Relaxed crystal structures

LiYSi (P-62m), relaxed in r2SCAN+rVV10:
{"group": "P-62m", "cell": {"a": 7.025, "c": 4.215}, "sites": [["Li", "3f", 0.232, 0, 0], ["Y", "3g", 0.5748, 0, 0.5], ["Si", "1b", 0, 0, 0.5], ["Si", "2c", "1/3", "2/3", 0]]}

CaBeSi (P4/nmm), relaxed in r2SCAN+rVV10:
{"group": "P4/nmm", "origin": 2, "cell": {"a": 4.022, "c": 6.685}, "sites": [["Be", "2a", 0.75, 0.25, 0], ["Ca", "2c", 0.25, 0.25, 0.683], ["Si", "2c", 0.25, 0.25, 0.1945]]}

BaBeSi (P63/mmc), relaxed in r2SCAN+rVV10:
{"group": "P6_3/mmc", "cell": {"a": 4.107, "c": 9.923}, "sites": [["Ba", "2a", 0, 0, 0], ["Be", "2c", "1/3", "2/3", 0.25], ["Si", "2d", "1/3", "2/3", 0.75]]}

BaMgSi (P4/nmm), relaxed in r2SCAN+rVV10:
{"group": "P4/nmm", "origin": 2, "cell": {"a": 4.634, "c": 7.816}, "sites": [["Mg", "2a", 0.75, 0.25, 0], ["Ba", "2c", 0.25, 0.25, 0.6597], ["Si", "2c", 0.25, 0.25, 0.2035]]}

LiBa2ScSi2 (P-4m2), relaxed in r2SCAN+rVV10:
{"group": "P-4m2", "cell": {"a": 4.677, "c": 7.628}, "sites": [["Li", "1a", 0, 0, 0], ["Sc", "1b", 0.5, 0.5, 0], ["Si", "2g", 0, 0.5, 0.1943], ["Ba", "2g", 0, 0.5, 0.6579]]}

LiBa2YSi2 (P-4m2), relaxed in r2SCAN+rVV10:
{"group": "P-4m2", "cell": {"a": 4.773, "c": 7.793}, "sites": [["Li", "1a", 0, 0, 0], ["Y", "1b", 0.5, 0.5, 0], ["Si", "2g", 0, 0.5, 0.2081], ["Ba", "2g", 0, 0.5, 0.6509]]}

LiBa2LuSi2 (P-4m2), relaxed in r2SCAN+rVV10:
{"group": "P-4m2", "cell": {"a": 4.722, "c": 7.733}, "sites": [["Li", "1a", 0, 0, 0], ["Lu", "1b", 0.5, 0.5, 0], ["Si", "2g", 0, 0.5, 0.2024], ["Ba", "2g", 0, 0.5, 0.6539]]}

LiBa2LuSi2 (P-4m2), relaxed in r2SCAN:
{"group": "P-4m2", "cell": {"a": 4.742, "c": 7.782}, "sites": [["Li", "1a", 0, 0, 0], ["Lu", "1b", 0.5, 0.5, 0], ["Si", "2g", 0, 0.5, 0.2016], ["Ba", "2g", 0, 0.5, 0.6553]]}

NaAlSi (P4/nmm), relaxed in r2SCAN+rVV10:
{"group": "P4/nmm", "origin": 2, "cell": {"a": 4.099, "c": 7.292}, "sites": [["Al", "2a", 0.75, 0.25, 0], ["Na", "2c", 0.25, 0.25, 0.6368], ["Si", "2c", 0.25, 0.25, 0.2094]]}

NaYSi (Cmcm), relaxed in r2SCAN+rVV10:
{"group": "Cmcm", "cell": {"a": 4.258, "b": 19.445, "c": 3.78}, "sites": [["Y", "4c", 0, 0.0758, 0.25], ["Si", "4c", 0, 0.4601, 0.25], ["Na", "4c", 0, 0.2998, 0.25]]}

Ba2ScAgSi2 (P-4m2), relaxed in r2SCAN+rVV10:
{"group": "P-4m2", "cell": {"a": 4.562, "c": 7.862}, "sites": [["Ag", "1a", 0, 0, 0], ["Sc", "1b", 0.5, 0.5, 0], ["Si", "2g", 0, 0.5, 0.196], ["Ba", "2g", 0, 0.5, 0.6614]]}

Ba2AgAlSi2 (P-4m2), relaxed in r2SCAN+rVV10:
{"group": "P-4m2", "cell": {"a": 4.446, "c": 7.826}, "sites": [["Ag", "1a", 0, 0, 0], ["Al", "1b", 0.5, 0.5, 0], ["Si", "2g", 0, 0.5, 0.1911], ["Ba", "2g", 0, 0.5, 0.6699]]}

Ba2YAgSi2 (P-4m2), relaxed in r2SCAN+rVV10:
{"group": "P-4m2", "cell": {"a": 4.67, "c": 7.934}, "sites": [["Ag", "1a", 0, 0, 0], ["Y", "1b", 0.5, 0.5, 0], ["Si", "2g", 0, 0.5, 0.2092], ["Ba", "2g", 0, 0.5, 0.6571]]}

Li2Ba3HfSi3 (Pmmn), relaxed in r2SCAN+rVV10:
{"group": "Pmmn", "origin": 2, "cell": {"a": 14.115, "b": 4.661, "c": 7.576}, "sites": [["Hf", "2b", 0.25, 0.75, -0.0137], ["Li", "4f", 0.0876, 0.25, -0.0102], ["Si", "2a", 0.25, 0.25, 0.1733], ["Si", "4f", 0.593, 0.25, 0.2025], ["Ba", "2a", 0.25, 0.25, 0.6361], ["Ba", "4f", 0.5732, 0.25, 0.6799]]}

Ba2ScAuSi2 (P-4m2), relaxed in r2SCAN+rVV10:
{"group": "P-4m2", "cell": {"a": 4.494, "c": 7.964}, "sites": [["Au", "1a", 0, 0, 0], ["Sc", "1b", 0.5, 0.5, 0], ["Si", "2g", 0, 0.5, 0.1939], ["Ba", "2g", 0, 0.5, 0.6641]]}

LiBa2LuSi2 (Pccm), relaxed in r2SCAN+rVV10:
{"group": "Pccm", "cell": {"a": 7.662, "b": 6.746, "c": 6.823}, "sites": [["Lu", "2e", 0, 0, 0.25], ["Li", "2g", 0, 0.5, 0.25], ["Si", "4q", 0.2035, 0.2418, 0], ["Ba", "4q", 0.6554, 0.2649, 0]]}

LiBa2LuSi2 (Pmc21), relaxed in r2SCAN+rVV10:
{"group": "Pmc2_1", "cell": {"a": 4.793, "b": 8.882, "c": 8.226}, "sites": [["Lu", "2a", 0, 0.8317, 0.645], ["Ba", "2a", 0, 0.4406, 0.5295], ["Si", "2a", 0, 0.8664, 0.3046], ["Li", "2b", 0.5, 0.7153, 0.3854], ["Ba", "2b", 0.5, 0.0817, 0.5055], ["Si", "2b", 0.5, 0.6667, 0.7119]]}
